Relaxed structures from a DFT study of the reaction O-H* + SiMeCl3 → O-SiMeCl2* + HCl (first ligand exchange) on α-cristobalite SiO2(101) with 4.9 single silanols per nm²

They can include metastable forms, forms that only their symmetry keeps from distorting, and reference structures, such as a clean host or a free molecule. Many lattices were held, and may come from another functional. Learned potentials proposed many of the starting structures, and made any amorphous part.

A slab (1 C, 3 Cl, 19 H, 64 O and 33 Si atoms), relaxed in r2SCAN+rVV10 with the first 40 atoms held:
120
Lattice="12.8567 0 0 -2.0524 12.6918 0 0 0 27.5" pbc="T T F"
H 7.08 2.814 6
H 3.353 5.987 6
H -0.375 9.16 6
H 8.755 12.333 6
H 1.73 0.184 6.474
H 10.859 3.357 6.474
H 7.132 6.53 6.474
H 3.405 9.703 6.474
O 5.86 1.102 7.332
O 2.133 4.275 7.332
O 11.262 7.448 7.332
O 7.535 10.621 7.332
Si 6.589 2.542 7.355
Si 2.862 5.715 7.355
Si -0.866 8.888 7.355
Si 8.264 12.061 7.355
Si 2.254 0.295 7.843
O 9.267 0.518 7.773
Si 11.383 3.467 7.843
O 5.539 3.691 7.773
Si 7.656 6.64 7.843
O 1.812 6.864 7.773
Si 3.929 9.813 7.843
O 10.941 10.037 7.773
O 0 2.816 7.898
O 9.129 5.989 7.898
O 5.402 9.162 7.898
O 1.675 12.335 7.898
Si 5.232 0.017 8.345
O 2.383 1.84 8.29
Si 1.505 3.19 8.345
O 11.512 5.013 8.29
Si 10.634 6.363 8.345
O 7.785 8.186 8.29
Si 6.907 9.536 8.345
O 4.058 11.358 8.29
O 7.806 2.577 8.414
O 4.078 5.75 8.414
O 0.351 8.923 8.414
O 9.481 12.096 8.414
Si 10.777 11.239 8.848
Si 9.107 1.72 8.854
O 10.409 2.676 8.865
Si 5.377 4.894 8.859
O 6.682 5.847 8.867
Si 1.645 8.067 8.852
O 2.956 9.013 8.869
O -0.772 12.189 8.867
O 5.273 0.627 9.839
O 1.546 3.833 9.822
O 10.663 7.004 9.823
O 6.955 10.142 9.837
O 10.538 10.669 10.337
O 8.925 1.153 10.356
O 5.179 4.353 10.372
O 1.395 7.517 10.352
O 0.119 2.118 11.204
O 9.212 5.318 11.216
Si 4.632 0.349 11.292
Si 0.883 3.545 11.258
Si 9.998 6.737 11.263
O 5.493 8.487 11.274
Si 6.309 9.893 11.29
O 1.788 11.625 11.25
O 3.606 1.552 11.629
O -0.156 4.73 11.605
O 8.978 7.933 11.618
O 5.294 11.11 11.597
Si 9.411 1.359 11.89
Si 5.647 4.523 11.917
Si 1.894 7.664 11.883
Si 11.063 10.848 11.856
O 3.37 7.026 12.012
O -0.324 10.198 11.988
O 10.889 0.753 12.123
O 7.132 3.936 12.132
O 9.512 2.923 12.283
O -1.645 12.406 12.264
O 5.788 0.353 12.423
Si 12.443 1.101 12.358
O 2.044 3.557 12.384
Si 8.681 4.303 12.369
O 5.721 6.076 12.378
O 11.162 6.729 12.387
Si 4.885 7.458 12.36
O 2.023 9.208 12.36
O 7.455 9.89 12.425
Si 1.193 10.599 12.358
O 8.368 0.572 12.84
Si 3.355 2.684 12.759
Si -0.391 5.85 12.753
O 0.885 6.843 12.847
Si 8.793 9.046 12.79
O 10.038 10.079 12.833
Si 5.087 12.214 12.767
O 4.621 3.689 12.852
O -0.182 1.814 13.809
O 8.885 5.018 13.822
O 4.992 8.266 13.779
O 1.299 11.364 13.791
H 4.96 10.483 14.144
H 0.724 1.768 14.15
O 2.988 1.97 14.176
H 9.791 5.026 14.163
O -0.737 5.116 14.165
H 8.541 7.376 14.242
O 8.654 8.334 14.234
O 4.937 11.45 14.192
H 3.337 1.079 14.32
H -0.448 4.199 14.262
H 1.728 10.913 14.529
H 4.749 7.81 14.589
Cl 2.909 9.806 16.263
Cl 4.974 0.434 16.418
H 5.878 11.478 16.419
Si 3.622 11.437 17.316
C 5.449 11.406 17.42
H 5.783 10.483 17.899
H 5.793 12.254 18.018
Cl 2.78 11.326 19.168

A slab (1 C, 3 Cl, 19 H, 64 O and 33 Si atoms), relaxed in r2SCAN+rVV10 with the first 40 atoms held:
120
Lattice="12.8567 0 0 -2.0524 12.6918 0 0 0 27.5" pbc="T T F"
H 7.08 2.814 6
H 3.353 5.987 6
H -0.375 9.16 6
H 8.755 12.333 6
H 1.73 0.184 6.474
H 10.859 3.357 6.474
H 7.132 6.53 6.474
H 3.405 9.703 6.474
O 5.86 1.102 7.332
O 2.133 4.275 7.332
O 11.262 7.448 7.332
O 7.535 10.621 7.332
Si 6.589 2.542 7.355
Si 2.862 5.715 7.355
Si -0.866 8.888 7.355
Si 8.264 12.061 7.355
Si 2.254 0.295 7.843
O 9.267 0.518 7.773
Si 11.383 3.467 7.843
O 5.539 3.691 7.773
Si 7.656 6.64 7.843
O 1.812 6.864 7.773
Si 3.929 9.813 7.843
O 10.941 10.037 7.773
O 0 2.816 7.898
O 9.129 5.989 7.898
O 5.402 9.162 7.898
O 1.675 12.335 7.898
Si 5.232 0.017 8.345
O 2.383 1.84 8.29
Si 1.505 3.19 8.345
O 11.512 5.013 8.29
Si 10.634 6.363 8.345
O 7.785 8.186 8.29
Si 6.907 9.536 8.345
O 4.058 11.358 8.29
O 7.806 2.577 8.414
O 4.078 5.75 8.414
O 0.351 8.923 8.414
O 9.481 12.096 8.414
Si 9.109 1.722 8.85
Si 1.645 8.063 8.849
Si 10.778 11.238 8.848
O 10.41 2.676 8.867
Si 5.378 4.894 8.86
O 6.683 5.846 8.865
O 2.954 9.016 8.87
O -0.772 12.189 8.867
O 5.241 0.639 9.837
O 1.557 3.835 9.82
O 10.665 6.994 9.827
O 6.931 10.169 9.835
O 1.407 7.471 10.332
O 10.545 10.653 10.331
O 8.938 1.142 10.351
O 5.19 4.352 10.374
O 0.208 2.072 11.202
O 9.305 5.246 11.236
O 5.584 8.395 11.206
Si 4.619 0.342 11.295
Si 0.927 3.522 11.267
Si 10.043 6.691 11.281
Si 6.344 9.823 11.294
O 1.811 11.606 11.261
O -0.141 4.675 11.634
O 3.615 1.526 11.717
O 8.996 7.858 11.66
O 5.265 10.961 11.728
Si 1.943 7.609 11.85
Si -1.747 10.799 11.84
Si 9.486 1.306 11.868
Si 5.696 4.502 11.91
O -0.283 10.129 11.937
O 3.425 6.977 11.962
O 10.969 0.718 12.063
O 7.18 3.899 12.079
Si 12.522 1.052 12.347
O 9.531 2.848 12.329
Si 4.933 7.421 12.325
O 2.081 9.158 12.293
Si 1.229 10.533 12.336
O -1.579 12.351 12.26
O 5.844 0.343 12.364
O 2.093 3.562 12.383
Si 8.722 4.247 12.38
O 5.779 6.048 12.393
O 11.225 6.716 12.382
O 7.508 9.849 12.406
Si 5.117 12.219 12.719
O 8.492 0.413 12.793
Si 3.394 2.702 12.815
Si -0.344 5.82 12.764
O 0.953 6.789 12.831
Si 8.84 9.005 12.802
O 10.091 10.028 12.821
O 4.688 3.669 12.857
O 5.036 8.309 13.69
O -0.132 1.752 13.804
O 8.88 4.962 13.834
O 1.364 11.245 13.781
H 4.755 10.455 14.147
H 0.761 1.691 14.178
H 9.775 4.992 14.202
O -0.7 5.126 14.192
O 4.832 11.437 14.227
O 2.992 2.101 14.265
H -0.365 4.234 14.344
H 8.441 7.431 14.329
O 8.71 8.355 14.272
H 4.534 8.089 14.483
H 1.607 10.716 14.554
H 3.592 1.516 14.748
Cl 6.804 1.286 15.224
Cl 3.412 9.853 15.919
Si 4.216 12.003 15.886
Cl 2.325 12.65 16.515
H 6.365 11.256 16.752
C 5.481 11.72 17.201
H 5.779 12.669 17.647
H 5.095 11.048 17.967

A slab (1 C, 3 Cl, 19 H, 64 O and 33 Si atoms), relaxed in r2SCAN+rVV10 with the first 40 atoms held:
120
Lattice="12.8567 0 0 -2.0524 12.6918 0 0 0 27.5" pbc="T T F"
H 7.08 2.814 6
H 3.353 5.987 6
H -0.375 9.16 6
H 8.755 12.333 6
H 1.73 0.184 6.474
H 10.859 3.357 6.474
H 7.132 6.53 6.474
H 3.405 9.703 6.474
O 5.86 1.102 7.332
O 2.133 4.275 7.332
O 11.262 7.448 7.332
O 7.535 10.621 7.332
Si 6.589 2.542 7.355
Si 2.862 5.715 7.355
Si -0.866 8.888 7.355
Si 8.264 12.061 7.355
Si 2.254 0.295 7.843
O 9.267 0.518 7.773
Si 11.383 3.467 7.843
O 5.539 3.691 7.773
Si 7.656 6.64 7.843
O 1.812 6.864 7.773
Si 3.929 9.813 7.843
O 10.941 10.037 7.773
O 0 2.816 7.898
O 9.129 5.989 7.898
O 5.402 9.162 7.898
O 1.675 12.335 7.898
Si 5.232 0.017 8.345
O 2.383 1.84 8.29
Si 1.505 3.19 8.345
O 11.512 5.013 8.29
Si 10.634 6.363 8.345
O 7.785 8.186 8.29
Si 6.907 9.536 8.345
O 4.058 11.358 8.29
O 7.806 2.577 8.414
O 4.078 5.75 8.414
O 0.351 8.923 8.414
O 9.481 12.096 8.414
Si 9.109 1.721 8.849
Si 1.645 8.063 8.849
Si 10.778 11.237 8.847
O 10.41 2.676 8.867
Si 5.378 4.894 8.859
O 6.683 5.846 8.865
O 2.953 9.016 8.87
O -0.772 12.189 8.867
O 5.242 0.636 9.838
O 1.559 3.835 9.82
O 10.663 6.995 9.827
O 6.928 10.171 9.834
O 8.939 1.139 10.349
O 1.409 7.469 10.331
O 10.545 10.652 10.33
O 5.19 4.349 10.372
O 0.212 2.072 11.204
O 9.307 5.248 11.24
O 5.586 8.397 11.209
Si 4.622 0.342 11.298
Si 0.931 3.522 11.268
Si 10.044 6.692 11.283
Si 6.345 9.825 11.295
O 1.816 11.605 11.269
O -0.136 4.675 11.636
O 3.617 1.525 11.717
O 8.998 7.859 11.665
O 5.267 10.962 11.735
Si 1.946 7.606 11.849
Si -1.743 10.797 11.838
Si 9.491 1.305 11.864
Si 5.701 4.499 11.906
O -0.279 10.125 11.931
O 3.429 6.973 11.959
O 10.973 0.712 12.056
O 7.184 3.892 12.073
Si 12.525 1.048 12.344
O 9.541 2.848 12.32
Si 4.936 7.416 12.323
O 2.087 9.155 12.292
Si 1.231 10.528 12.338
O -1.572 12.349 12.256
O 5.848 0.347 12.366
O 2.098 3.561 12.384
Si 8.726 4.243 12.379
O 5.786 6.045 12.386
O 11.229 6.717 12.381
O 7.512 9.852 12.403
Si 5.121 12.223 12.72
O 8.496 0.416 12.793
Si 3.399 2.703 12.817
Si -0.341 5.82 12.765
O 0.957 6.789 12.832
Si 8.844 9.009 12.803
O 10.097 10.028 12.823
O 4.694 3.668 12.856
O 5.043 8.296 13.693
O -0.134 1.742 13.805
O 8.875 4.947 13.837
O 1.355 11.233 13.787
H 0.754 1.673 14.187
H 9.769 4.998 14.204
O -0.698 5.13 14.194
H 4.754 10.471 14.161
O 4.838 11.452 14.235
O 3.005 2.104 14.269
H -0.36 4.239 14.349
H 8.387 7.465 14.345
O 8.717 8.367 14.278
H 4.536 8.077 14.482
H 1.612 10.705 14.556
H 3.613 1.531 14.757
Cl 6.814 1.305 15.231
Cl 3.423 9.866 15.93
Si 4.221 12.023 15.89
Cl 2.325 12.664 16.503
H 6.328 11.194 16.781
C 5.477 11.732 17.21
H 5.834 12.68 17.614
H 5.055 11.117 18.006

A slab (1 C, 3 Cl, 19 H, 64 O and 33 Si atoms), relaxed in r2SCAN+rVV10 with the first 40 atoms held:
120
Lattice="12.8567 0 0 -2.0524 12.6918 0 0 0 27.5" pbc="T T F"
H 7.08 2.814 6
H 3.353 5.987 6
H -0.375 9.16 6
H 8.755 12.333 6
H 1.73 0.184 6.474
H 10.859 3.357 6.474
H 7.132 6.53 6.474
H 3.405 9.703 6.474
O 5.86 1.102 7.332
O 2.133 4.275 7.332
O 11.262 7.448 7.332
O 7.535 10.621 7.332
Si 6.589 2.542 7.355
Si 2.862 5.715 7.355
Si -0.866 8.888 7.355
Si 8.264 12.061 7.355
Si 2.254 0.295 7.843
O 9.267 0.518 7.773
Si 11.383 3.467 7.843
O 5.539 3.691 7.773
Si 7.656 6.64 7.843
O 1.812 6.864 7.773
Si 3.929 9.813 7.843
O 10.941 10.037 7.773
O 0 2.816 7.898
O 9.129 5.989 7.898
O 5.402 9.162 7.898
O 1.675 12.335 7.898
Si 5.232 0.017 8.345
O 2.383 1.84 8.29
Si 1.505 3.19 8.345
O 11.512 5.013 8.29
Si 10.634 6.363 8.345
O 7.785 8.186 8.29
Si 6.907 9.536 8.345
O 4.058 11.358 8.29
O 7.806 2.577 8.414
O 4.078 5.75 8.414
O 0.351 8.923 8.414
O 9.481 12.096 8.414
Si 9.111 1.723 8.844
O 10.409 2.681 8.864
Si 5.379 4.891 8.853
O 6.679 5.851 8.866
Si 1.65 8.064 8.852
O 2.954 9.02 8.868
Si 10.776 11.237 8.851
O -0.773 12.188 8.867
O 5.252 0.631 9.839
O 1.541 3.831 9.824
O 10.668 7.013 9.819
O 6.888 10.176 9.832
O 8.95 1.14 10.338
O 5.201 4.302 10.347
O 1.457 7.465 10.341
O 10.534 10.657 10.339
O 0.158 2.113 11.238
O 9.212 5.333 11.206
Si 4.604 0.393 11.298
Si 0.895 3.555 11.273
Si 10.001 6.745 11.258
O 5.497 8.509 11.299
Si 6.272 9.934 11.303
O 1.756 11.677 11.292
O 3.598 1.609 11.637
O -0.156 4.733 11.618
O 8.978 7.942 11.609
O 5.249 11.114 11.716
Si 9.465 1.369 11.856
Si 5.703 4.498 11.876
Si 1.938 7.656 11.875
Si 11.08 10.817 11.855
O -0.31 10.161 11.97
O 10.926 0.736 12.104
O 7.178 3.887 12.107
O 3.414 7.035 12.102
O 9.588 2.934 12.228
O 5.819 6.069 12.244
O 2.07 9.218 12.256
O -1.623 12.373 12.263
O 5.78 0.425 12.413
Si 12.479 1.076 12.372
O 2.059 3.603 12.397
Si 8.72 4.288 12.351
O 11.162 6.745 12.385
Si 4.952 7.419 12.364
O 7.467 9.957 12.39
Si 1.204 10.581 12.355
Si -0.381 5.873 12.749
O 8.401 0.612 12.797
Si 3.378 2.744 12.775
O 4.663 3.727 12.842
O 0.897 6.862 12.825
Si 8.766 9.068 12.755
O 10.058 10.037 12.842
Si 5.079 12.315 12.788
O -0.157 1.753 13.838
O 8.934 4.979 13.812
O 1.328 11.239 13.828
O 5.096 8.033 13.88
H 0.742 1.694 14.192
O 3.019 2.077 14.212
H 9.835 4.928 14.164
O -0.743 5.175 14.176
H 5.994 8.206 14.202
O 8.39 8.358 14.173
H 8.739 7.472 14.331
O 4.932 11.714 14.287
H -0.335 4.323 14.371
H 1.708 10.684 14.525
H 3.599 1.397 14.576
H 3.757 8.52 14.858
Cl 2.727 8.805 15.628
Si 4.908 12.222 15.827
Cl 8.007 1.277 15.999
Cl 2.962 12.672 16.333
H 6.61 10.699 16.653
H 4.975 10.037 16.9
C 5.585 10.942 16.948
H 5.597 11.3 17.979

A slab (1 C, 3 Cl, 19 H, 64 O and 33 Si atoms), relaxed in r2SCAN+rVV10 with the first 40 atoms held:
120
Lattice="12.8567 0 0 -2.0524 12.6918 0 0 0 27.5" pbc="T T F"
H 7.08 2.814 6
H 3.353 5.987 6
H -0.375 9.16 6
H 8.755 12.333 6
H 1.73 0.184 6.474
H 10.859 3.357 6.474
H 7.132 6.53 6.474
H 3.405 9.703 6.474
O 5.86 1.102 7.332
O 2.133 4.275 7.332
O 11.262 7.448 7.332
O 7.535 10.621 7.332
Si 6.589 2.542 7.355
Si 2.862 5.715 7.355
Si -0.866 8.888 7.355
Si 8.264 12.061 7.355
Si 2.254 0.295 7.843
O 9.267 0.518 7.773
Si 11.383 3.467 7.843
O 5.539 3.691 7.773
Si 7.656 6.64 7.843
O 1.812 6.864 7.773
Si 3.929 9.813 7.843
O 10.941 10.037 7.773
O 0 2.816 7.898
O 9.129 5.989 7.898
O 5.402 9.162 7.898
O 1.675 12.335 7.898
Si 5.232 0.017 8.345
O 2.383 1.84 8.29
Si 1.505 3.19 8.345
O 11.512 5.013 8.29
Si 10.634 6.363 8.345
O 7.785 8.186 8.29
Si 6.907 9.536 8.345
O 4.058 11.358 8.29
O 7.806 2.577 8.414
O 4.078 5.75 8.414
O 0.351 8.923 8.414
O 9.481 12.096 8.414
Si 10.776 11.239 8.846
Si 9.107 1.72 8.851
O 10.41 2.675 8.866
Si 5.379 4.892 8.855
O 6.682 5.847 8.865
Si 1.649 8.065 8.856
O 2.954 9.019 8.867
O -0.772 12.188 8.869
O 5.267 0.626 9.84
O 1.533 3.818 9.831
O 10.672 7.008 9.821
O 6.925 10.168 9.829
O 8.919 1.15 10.349
O 10.529 10.668 10.334
O 5.192 4.321 10.356
O 1.441 7.509 10.361
O 0.146 2.099 11.25
O 9.235 5.295 11.194
O 5.481 8.489 11.241
Si 4.633 0.369 11.3
Si 0.895 3.538 11.282
Si 10.002 6.72 11.253
Si 6.264 9.908 11.275
O 1.787 11.645 11.283
O 3.611 1.577 11.631
O -0.153 4.717 11.634
O 8.958 7.901 11.6
O 5.253 11.112 11.631
Si 9.417 1.348 11.878
Si 5.678 4.518 11.892
Si 1.919 7.677 11.901
Si 11.049 10.816 11.855
O -0.337 10.17 11.987
O 10.891 0.723 12.09
O 7.159 3.916 12.115
O 3.397 7.068 12.101
O 9.544 2.91 12.274
O 5.78 6.081 12.287
O -1.669 12.362 12.312
O 5.788 0.378 12.429
Si 12.436 1.074 12.376
O 2.06 3.57 12.402
Si 8.706 4.286 12.356
O 11.158 6.735 12.384
Si 4.936 7.456 12.374
O 2.017 9.228 12.353
O 7.435 9.906 12.393
Si 1.174 10.607 12.361
Si 8.743 9.026 12.743
O 8.379 0.574 12.834
Si 3.382 2.708 12.77
O 4.646 3.715 12.843
Si -0.388 5.863 12.757
O 0.887 6.855 12.84
O 10.021 10.018 12.816
Si 5.081 12.236 12.795
O -0.243 1.755 13.847
O 8.928 5.012 13.802
O 5.092 8.151 13.839
O 1.286 11.376 13.792
O 3.056 1.998 14.197
H 9.829 4.958 14.155
O -0.756 5.17 14.185
H 5.988 8.194 14.198
O 8.43 8.315 14.176
H 3.437 1.123 14.344
H 0.621 1.635 14.266
H 8.712 7.396 14.276
H 4.631 10.659 14.305
O 4.986 11.553 14.256
H -0.365 4.308 14.372
H 0.856 10.967 14.553
H 9.401 11.724 14.701
Cl -0.978 9.485 15.528
C 9.282 11.401 15.737
H 8.646 10.512 15.756
H 8.796 12.202 16.3
Cl -0.691 12.645 16.371
Si 10.911 11.024 16.483
Cl 10.725 10.506 18.439

A slab (1 C, 3 Cl, 19 H, 64 O and 33 Si atoms), relaxed in r2SCAN+rVV10 with the first 40 atoms held:
120
Lattice="12.8567 0 0 -2.0524 12.6918 0 0 0 27.5" pbc="T T F"
H 7.08 2.814 6
H 3.353 5.987 6
H -0.375 9.16 6
H 8.755 12.333 6
H 1.73 0.184 6.474
H 10.859 3.357 6.474
H 7.132 6.53 6.474
H 3.405 9.703 6.474
O 5.86 1.102 7.332
O 2.133 4.275 7.332
O 11.262 7.448 7.332
O 7.535 10.621 7.332
Si 6.589 2.542 7.355
Si 2.862 5.715 7.355
Si -0.866 8.888 7.355
Si 8.264 12.061 7.355
Si 2.254 0.295 7.843
O 9.267 0.518 7.773
Si 11.383 3.467 7.843
O 5.539 3.691 7.773
Si 7.656 6.64 7.843
O 1.812 6.864 7.773
Si 3.929 9.813 7.843
O 10.941 10.037 7.773
O 0 2.816 7.898
O 9.129 5.989 7.898
O 5.402 9.162 7.898
O 1.675 12.335 7.898
Si 5.232 0.017 8.345
O 2.383 1.84 8.29
Si 1.505 3.19 8.345
O 11.512 5.013 8.29
Si 10.634 6.363 8.345
O 7.785 8.186 8.29
Si 6.907 9.536 8.345
O 4.058 11.358 8.29
O 7.806 2.577 8.414
O 4.078 5.75 8.414
O 0.351 8.923 8.414
O 9.481 12.096 8.414
Si 9.106 1.719 8.853
O 10.408 2.676 8.866
Si 5.379 4.893 8.852
O 6.681 5.849 8.866
Si 1.651 8.064 8.854
O 2.953 9.021 8.865
Si 10.78 11.238 8.854
O -0.774 12.193 8.866
O 5.227 0.653 9.832
O 1.523 3.836 9.82
O 10.651 7.008 9.823
O 6.934 10.178 9.822
O 1.462 7.476 10.347
O 10.577 10.663 10.35
O 8.917 1.145 10.352
O 5.199 4.318 10.352
O 0.06 2.174 11.235
O 9.184 5.358 11.244
O 5.44 8.542 11.234
Si 4.567 0.432 11.288
Si 0.838 3.595 11.256
Si 9.972 6.775 11.262
Si 6.244 9.949 11.256
O 1.729 11.709 11.291
O 3.568 1.652 11.637
O -0.186 4.803 11.577
O 8.955 7.986 11.59
O 5.239 11.174 11.566
Si 9.39 1.363 11.887
Si 5.663 4.555 11.886
Si 1.926 7.696 11.885
Si 11.053 10.874 11.886
O 10.859 0.756 12.145
O 3.4 7.091 12.147
O -0.339 10.248 12.123
O 7.128 3.939 12.169
O 5.79 6.124 12.241
O 2.042 9.264 12.241
O 9.502 2.932 12.256
O -1.678 12.441 12.256
O 5.746 0.46 12.4
Si 12.409 1.131 12.378
O 1.994 3.631 12.386
Si 8.68 4.314 12.385
O 11.131 6.795 12.392
Si 4.942 7.493 12.374
O 7.394 9.964 12.395
Si 1.202 10.636 12.398
Si -0.407 5.92 12.733
Si 8.72 9.104 12.743
Si 5.012 12.273 12.734
O 8.331 0.587 12.837
Si 3.325 2.794 12.765
O 4.598 3.792 12.836
O 0.871 6.907 12.828
O 9.991 10.1 12.834
O -0.213 1.82 13.837
O 5.18 8.17 13.838
O 8.931 4.984 13.852
O 1.376 11.257 13.885
O -0.772 5.188 14.144
O 4.674 11.544 14.146
H 0.686 1.756 14.192
O 2.957 2.158 14.212
H 9.854 4.972 14.153
H 6.089 8.132 14.169
O 8.364 8.378 14.157
H 2.275 11.317 14.236
H -0.374 4.326 14.317
H 8.777 7.527 14.342
H 5.074 10.688 14.334
H 6.767 2.172 14.448
H 3.549 1.539 14.66
H 5.72 3.364 15.239
C 6.595 2.724 15.375
H 7.465 3.36 15.561
Cl 4.687 0.388 16.427
Si 6.334 1.577 16.78
Cl 7.934 0.362 17.079
Cl 5.97 2.6 18.501

A slab (1 C, 3 Cl, 19 H, 64 O and 33 Si atoms), relaxed in r2SCAN+rVV10 with the first 40 atoms held:
120
Lattice="12.8567 0 0 -2.0524 12.6918 0 0 0 27.5" pbc="T T F"
H 7.08 2.814 6
H 3.353 5.987 6
H -0.375 9.16 6
H 8.755 12.333 6
H 1.73 0.184 6.474
H 10.859 3.357 6.474
H 7.132 6.53 6.474
H 3.405 9.703 6.474
O 5.86 1.102 7.332
O 2.133 4.275 7.332
O 11.262 7.448 7.332
O 7.535 10.621 7.332
Si 6.589 2.542 7.355
Si 2.862 5.715 7.355
Si -0.866 8.888 7.355
Si 8.264 12.061 7.355
Si 2.254 0.295 7.843
O 9.267 0.518 7.773
Si 11.383 3.467 7.843
O 5.539 3.691 7.773
Si 7.656 6.64 7.843
O 1.812 6.864 7.773
Si 3.929 9.813 7.843
O 10.941 10.037 7.773
O 0 2.816 7.898
O 9.129 5.989 7.898
O 5.402 9.162 7.898
O 1.675 12.335 7.898
Si 5.232 0.017 8.345
O 2.383 1.84 8.29
Si 1.505 3.19 8.345
O 11.512 5.013 8.29
Si 10.634 6.363 8.345
O 7.785 8.186 8.29
Si 6.907 9.536 8.345
O 4.058 11.358 8.29
O 7.806 2.577 8.414
O 4.078 5.75 8.414
O 0.351 8.923 8.414
O 9.481 12.096 8.414
Si 9.107 1.72 8.852
O 10.408 2.676 8.866
Si 5.38 4.894 8.852
O 6.682 5.849 8.865
Si 1.651 8.064 8.852
O 2.953 9.021 8.865
Si 10.78 11.237 8.853
O -0.775 12.194 8.866
O 5.232 0.651 9.831
O 1.518 3.826 9.827
O 10.65 7.006 9.825
O 6.929 10.188 9.819
O 8.92 1.14 10.349
O 1.46 7.475 10.345
O 10.582 10.654 10.347
O 5.195 4.327 10.353
O 5.455 8.527 11.215
Si 4.562 0.429 11.281
O 0.045 2.18 11.257
Si 0.838 3.593 11.268
O 9.208 5.344 11.258
Si 9.979 6.769 11.268
Si 6.242 9.943 11.252
O 1.705 11.715 11.275
O 3.573 1.66 11.623
O -0.172 4.812 11.593
O 8.955 7.974 11.6
O 5.217 11.146 11.581
Si 9.385 1.349 11.886
Si 5.67 4.557 11.885
Si 1.934 7.703 11.878
Si 11.054 10.867 11.884
O 7.136 3.939 12.143
O 3.406 7.095 12.134
O -0.338 10.242 12.134
O 10.853 0.739 12.156
O 2.053 9.273 12.226
O -1.676 12.436 12.244
O 9.5 2.913 12.268
O 5.796 6.124 12.253
O 5.731 0.433 12.402
Si 12.403 1.119 12.386
O 1.993 3.616 12.402
Si 8.684 4.301 12.392
O 11.141 6.804 12.395
Si 4.949 7.493 12.365
O 7.397 9.962 12.386
Si 1.204 10.639 12.389
Si -0.395 5.936 12.742
Si 8.719 9.101 12.744
Si 5 12.258 12.743
O 8.329 0.557 12.822
Si 3.337 2.793 12.761
O 4.604 3.795 12.832
O 0.883 6.923 12.833
O 9.99 10.097 12.832
O 5.175 8.199 13.819
O -0.222 1.777 13.859
O 8.926 4.962 13.863
O 1.405 11.259 13.875
H 0.68 1.713 14.206
O 2.994 2.132 14.207
H 9.848 4.976 14.164
O -0.76 5.221 14.161
H 6.076 8.141 14.171
O 8.354 8.392 14.164
H 2.309 11.28 14.215
O 4.7 11.527 14.167
H 4.998 10.614 14.268
H -0.297 4.407 14.387
H 8.775 7.551 14.376
H 3.647 1.564 14.626
H 9.894 2.196 15.135
Cl 6.52 2.392 15.114
H 9.356 0.508 15.234
C 9.501 1.427 15.806
H 10.235 1.244 16.594
Si 7.914 1.973 16.55
Cl 8.187 3.667 17.653
Cl 7.143 0.529 17.765

A slab (1 C, 3 Cl, 19 H, 64 O and 33 Si atoms), relaxed in r2SCAN+rVV10 with the first 40 atoms held:
120
Lattice="12.8567 0 0 -2.0524 12.6918 0 0 0 27.5" pbc="T T F"
H 7.08 2.814 6
H 3.353 5.987 6
H -0.375 9.16 6
H 8.755 12.333 6
H 1.73 0.184 6.474
H 10.859 3.357 6.474
H 7.132 6.53 6.474
H 3.405 9.703 6.474
O 5.86 1.102 7.332
O 2.133 4.275 7.332
O 11.262 7.448 7.332
O 7.535 10.621 7.332
Si 6.589 2.542 7.355
Si 2.862 5.715 7.355
Si -0.866 8.888 7.355
Si 8.264 12.061 7.355
Si 2.254 0.294 7.843
O 9.266 0.518 7.774
Si 11.383 3.467 7.843
O 5.539 3.691 7.774
Si 7.656 6.64 7.843
O 1.812 6.864 7.774
Si 3.929 9.813 7.843
O 10.942 10.037 7.774
O 0 2.816 7.898
O 9.129 5.989 7.898
O 5.402 9.162 7.898
O 1.675 12.335 7.898
Si 5.232 0.017 8.345
O 2.383 1.84 8.29
Si 1.505 3.19 8.345
O 11.512 5.013 8.29
Si 10.634 6.363 8.345
O 7.785 8.186 8.29
Si 6.907 9.536 8.345
O 4.058 11.358 8.29
O 7.806 2.577 8.414
O 4.078 5.75 8.414
O 0.351 8.923 8.414
O 9.48 12.096 8.414
Si 9.107 1.719 8.855
O 10.409 2.676 8.866
Si 5.379 4.894 8.854
O 6.682 5.849 8.865
Si 1.65 8.065 8.853
O 2.953 9.021 8.866
Si 10.778 11.237 8.853
O -0.774 12.192 8.867
O 5.231 0.642 9.838
O 1.523 3.831 9.824
O 10.655 7.007 9.823
O 6.94 10.184 9.819
O 1.457 7.479 10.347
O 10.561 10.657 10.345
O 8.92 1.149 10.355
O 5.197 4.334 10.36
O 0.071 2.159 11.242
O 9.199 5.334 11.229
O 5.452 8.52 11.202
Si 6.246 9.933 11.246
Si 4.572 0.415 11.293
Si 0.846 3.583 11.263
Si 9.976 6.757 11.259
O 1.711 11.703 11.288
O 3.587 1.646 11.648
O -0.179 4.789 11.591
O 8.949 7.958 11.59
O 5.225 11.141 11.567
Si 9.388 1.354 11.895
Si 5.663 4.56 11.896
Si 1.923 7.697 11.884
Si 11.04 10.855 11.88
O 3.399 7.095 12.138
O -0.352 10.22 12.099
O 10.862 0.754 12.152
O 7.128 3.944 12.165
O 2.039 9.264 12.249
O 9.491 2.919 12.28
O 5.787 6.128 12.271
O -1.682 12.419 12.258
O 5.742 0.409 12.415
Si 12.415 1.116 12.383
O 2.002 3.616 12.392
Si 8.682 4.31 12.384
O 11.133 6.781 12.391
Si 4.94 7.499 12.36
O 7.392 9.943 12.388
Si 1.18 10.627 12.387
Si -0.402 5.913 12.739
Si 8.715 9.079 12.74
Si 5.021 12.241 12.741
O 8.338 0.554 12.83
Si 3.337 2.788 12.775
O 4.601 3.794 12.844
O 0.873 6.905 12.829
O 9.983 10.077 12.832
O -0.198 1.793 13.846
O 8.928 5.014 13.836
O 5.166 8.232 13.805
O 1.313 11.246 13.88
H 6.072 8.186 14.147
H 0.708 1.741 14.183
O 2.963 2.144 14.218
H 9.845 4.992 14.151
O -0.762 5.194 14.157
O 8.355 8.351 14.154
H 4.921 10.519 14.162
H 2.199 11.352 14.248
O 4.763 11.474 14.157
H -0.351 4.341 14.343
H 8.712 7.467 14.302
H 3.578 1.558 14.673
Cl 6.632 2.354 15.208
H 5.761 12.114 16.347
Cl 4.523 0.19 16.514
Si 6.271 1.22 16.86
C 7.646 0.063 17.215
H 8.559 0.624 17.427
H 5.353 12.136 18.083
Cl 5.926 2.468 18.432
